Relaxed surfaces of GdHg10LiSe4S8 (P1)

Miller indices refer to the conventional cell with roughly a = 7.2 Å, b = 12.2 Å, c = 7.6 Å, alpha = 89.1°, beta = 114.4°, gamma = 89.7°. A slab's termination, or an adsorbate's site, needn't be the most stable one. Unless it was free, the lattice is the bulk crystal's, which may come from another functional.

A (010) slab (1 Gd, 10 Hg, 1 Li, 8 S and 4 Se atoms, net moment 7 μB), relaxed in r2SCAN+rVV10 with the first 8 atoms held:
24
Lattice="7.218 0 0 -3.1312 6.8899 0 0 0 25.9836" pbc="T T F"
Hg 0.671 6.818 11.803
S -1.76 6.393 11.94
Li -1.751 3.912 12.076
S 3.243 2.866 12.207
Gd 1.341 1.461 13.789
S -0.084 3.68 13.791
Se 5.477 0.287 13.888
Hg 2.58 4.665 13.905
Se -1.682 6.347 7.432
S 3.396 2.916 7.784
Hg 3.679 0.58 8.396
Hg -1.591 4.032 8.473
Hg 0.295 0.25 9.596
S 1.991 6.098 9.827
Hg 2.168 3.417 9.883
Se -0.35 2.736 10.264
Hg 5.496 3.603 15.6
S -1.566 6.434 15.784
Hg 4.007 0.493 16.137
Se 3.012 3.073 16.086
Hg 0.276 0.973 17.161
Hg 1.002 4.59 17.991
S -0.682 2.942 18.099
S 2.036 6.677 18.21

A (110) slab (2 Gd, 20 Hg, 2 Li, 16 S and 8 Se atoms, net moment 14 μB), relaxed in r2SCAN+rVV10 with the first 19 atoms held:
48
Lattice="7.568 0 0 3.1827 13.8065 0 0 0 26.353" pbc="T T F"
S 3.189 9.188 11.134
Hg 2.229 4.883 11.234
Gd 8.147 9.009 11.469
S 6.446 11.114 11.781
S 4.646 4.285 11.934
Hg 5.733 6.505 11.97
Hg 7.972 13.027 12.435
Hg 0.406 1.526 12.843
S 8.639 6.534 12.783
S 10.422 12.949 12.837
Se 3.198 1.053 13.51
Hg 2.983 7.973 13.696
Hg 5.87 10.205 14.014
Hg 4.724 3.026 14.301
Se 5.367 7.574 14.419
Se 8.798 9.882 14.528
Se 7.272 3.127 14.749
Li 8.671 5.277 14.898
Hg 10.235 12.035 15.398
Se 6.221 3.999 7.306
Hg 8.272 5.09 8.063
Se 8.292 10.189 8.497
Hg 6.056 11.28 8.484
Se 2.934 5.772 8.797
Se 4.262 12.962 8.779
Hg 8.832 12.572 9.066
Li 4.169 7.855 9.447
Hg 5.426 3.985 9.636
S 6.496 7.594 9.93
S 5.171 0.891 10.034
Hg 2.832 1.376 10.088
S 0.923 2.686 10.646
Hg 3.804 11.548 10.941
S 3.163 4.375 15.688
Hg 5.807 13.792 15.749
S 4.997 11.364 16.033
Hg 8.544 8.235 16.507
S 8.714 13.685 16.565
Gd 5.074 5.795 16.842
S 7.742 6.056 17.041
Hg 7.336 2.354 17.324
S 3.571 7.76 17.841
Hg 8.006 11.818 17.776
S 1.783 1.027 17.917
Hg 3.589 2.588 17.896
Hg 5.5 9.038 18.134
S 5.615 3.645 18.574
S 7.649 9.77 18.814

A (02-1) slab (3 Gd, 30 Hg, 3 Li, 24 S and 12 Se atoms, net moment 21 μB), relaxed in r2SCAN+rVV10 with the first 27 atoms held:
72
Lattice="7.218 0 0 -1.0197 18.6064 0 0 0 28.8569" pbc="T T F"
Se 5.285 9.084 12.111
Se 2.556 14.722 12.218
Se 2.977 5.657 12.32
Hg 5.153 14.265 12.719
Hg 5.475 5.34 12.902
Gd 1.149 8.264 12.958
S 1.179 10.954 13.065
S 1.885 1.539 13.169
Hg 3.61 10.724 13.447
S 6.18 16.433 13.614
Hg 4.388 0.873 14.086
Hg 1.406 16.048 14.116
S -0.276 6.59 14.414
S 4.969 12.461 14.562
S 5.301 3.136 14.763
Hg 0.506 2.631 14.895
Hg 2.388 5.773 14.976
S 3.051 8.244 15.074
Hg 0.159 11.582 15.35
S 2.712 17.598 15.57
Li 5.275 7.542 15.859
Hg 5.241 16.637 15.903
Se 0.988 13.952 16.09
Hg 3.451 13.325 16.357
Se 2.153 3.891 16.639
Se 6.643 9.529 16.746
Se 7.064 0.464 16.848
Se 6.193 1.068 7.567
Se 5.632 11.432 7.664
S 3.763 15.826 8.233
S 4.885 7.464 8.275
Hg 1.045 2.104 8.38
Hg 0.629 11.705 8.692
Hg 5.696 17.085 8.86
S 2.849 3.45 9.124
Hg 2.837 7.527 9.425
Gd 4.394 13.498 9.372
Hg 4.829 1.96 9.63
Hg 5.975 5.87 9.656
Hg 5.373 9.906 9.754
S 0.502 18.033 9.768
S 2.631 11.564 9.866
S 0.734 7.938 10.313
Hg 2.33 16.492 10.361
S -0.658 13.841 10.687
S 6.471 3.93 10.935
Hg 1.885 3.399 11.481
Li 1.241 12.713 11.527
Se 4.919 0.133 11.563
Hg -0.763 18.597 12.004
Hg 1.929 8.862 17.179
Gd 5.155 2.669 17.538
S 5.174 5.662 17.53
Hg 1.282 18.204 17.58
Hg 0.37 5.343 17.807
S 4.595 15.128 17.787
S 3.355 10.983 17.965
Hg -0.255 14.676 18.415
Li 1.342 2.151 18.662
Hg 5.766 10.885 18.845
S 3.504 1.357 19.014
S 1.974 7.04 19.102
Hg 1.651 11.895 19.257
Hg 4.701 7.075 19.406
S 0.916 16.567 19.501
S 6.696 3.17 19.687
Hg 3.188 16.682 20.129
S -0.34 12.598 20.235
Hg 0.284 8.087 20.333
Hg 6.293 0.902 20.372
Se 5.3 8.825 21.107
Se 5.2 17.28 21.387
